Relaxed crystal structures

BaFeO2F (Imma), relaxed in r2SCAN:
{"group": "Imma", "cell": {"a": 7.773, "b": 5.817, "c": 5.917}, "sites": [["Ba", "4d", 0.25, 0.25, 0.75], ["Fe", "4e", 0, 0.25, 0.2921], ["F", "4a", 0, 0, 0], ["O", "4b", 0, 0, 0.5], ["O", "4c", 0.25, 0.25, 0.25]]}

BaFe2O4 (C2/c), relaxed in r2SCAN:
{"group": "C2/c", "cell": {"a": 9.437, "b": 5.336, "c": 12.067, "beta": 134.07}, "sites": [["Ba", "4c", 0.25, 0.25, 0], ["Fe", "8f", 0.1286, 0.1465, 0.1923], ["O", "4a", 0, 0, 0], ["O", "4e", 0, 0.0392, 0.25], ["O", "8f", 0.1273, 0.4915, 0.1847]]}

BaFeON (Cmce), relaxed in r2SCAN:
{"group": "Cmce", "cell": {"a": 5.915, "b": 11.437, "c": 7.649}, "sites": [["Ba", "8f", 0, 0.3343, 0.0639], ["Fe", "8f", 0, 0.0569, 0.1441], ["O", "8f", 0, 0.1145, 0.9014], ["N", "8e", 0.25, 0.1157, 0.25]]}

BaFeON (Cmce), relaxed in r2SCAN:
{"group": "Cmce", "cell": {"a": 5.797, "b": 11.711, "c": 7.675}, "sites": [["Ba", "8f", 0, 0.3288, 0.0652], ["Fe", "8f", 0, 0.0543, 0.133], ["N", "8f", 0, 0.106, 0.9006], ["O", "8e", 0.25, 0.1292, 0.25]]}

BaLaFe2ON3 (C2/m), relaxed in r2SCAN:
{"group": "C2/m", "cell": {"a": 11.306, "b": 5.74, "c": 7.406, "beta": 90.06}, "sites": [["La", "4i", 0.3218, 0, 0.0632], ["Ba", "4i", 0.8332, 0, 0.436], ["Fe", "4i", 0.0558, 0, 0.138], ["Fe", "4i", 0.5625, 0, 0.3473], ["N", "4i", 0.1166, 0, 0.9014], ["O", "4i", 0.6117, 0, 0.6107], ["N", "8j", 0.1347, 0.2553, 0.2324]]}

KBaFe2O3N (P-1), relaxed in r2SCAN:
{"group": "P-1", "cell": {"a": 5.821, "b": 6.485, "c": 7.817, "alpha": 85.99, "beta": 84.56, "gamma": 61.41}, "sites": [["Ba", "2i", 0.6458, 0.67, 0.0972], ["K", "2i", 0.1676, 0.6687, 0.4446], ["Fe", "2i", 0.9738, 0.095, 0.1414], ["Fe", "2i", 0.461, 0.1156, 0.3552], ["O", "2i", 0.9013, 0.2306, 0.91], ["O", "2i", 0.333, 0.2165, 0.5851], ["O", "2i", 0.6488, 0.2719, 0.2627], ["N", "2i", 0.2318, 0.1393, 0.2074]]}

RbBaFe2O3N (P-1), relaxed in r2SCAN:
{"group": "P-1", "cell": {"a": 5.877, "b": 6.403, "c": 7.904, "alpha": 86.03, "beta": 83.78, "gamma": 63.68}, "sites": [["Ba", "2i", 0.6471, 0.6741, 0.0897], ["Rb", "2i", 0.1701, 0.6777, 0.4449], ["Fe", "2i", 0.968, 0.0945, 0.1403], ["Fe", "2i", 0.455, 0.1132, 0.355], ["O", "2i", 0.9317, 0.2289, 0.9127], ["O", "2i", 0.3479, 0.2124, 0.586], ["O", "2i", 0.637, 0.2713, 0.2423], ["N", "2i", 0.2227, 0.128, 0.2193]]}

CsBaFe2O3N (P-1), relaxed in r2SCAN:
{"group": "P-1", "cell": {"a": 5.973, "b": 6.434, "c": 7.978, "alpha": 86.58, "beta": 83.92, "gamma": 65.32}, "sites": [["Ba", "2i", 0.6499, 0.6771, 0.0843], ["Cs", "2i", 0.1706, 0.6792, 0.4424], ["Fe", "2i", 0.9685, 0.0955, 0.1391], ["Fe", "2i", 0.4542, 0.1112, 0.3531], ["O", "2i", 0.9494, 0.2235, 0.9151], ["O", "2i", 0.361, 0.2041, 0.5863], ["O", "2i", 0.6382, 0.2606, 0.2289], ["N", "2i", 0.2214, 0.1252, 0.2213]]}
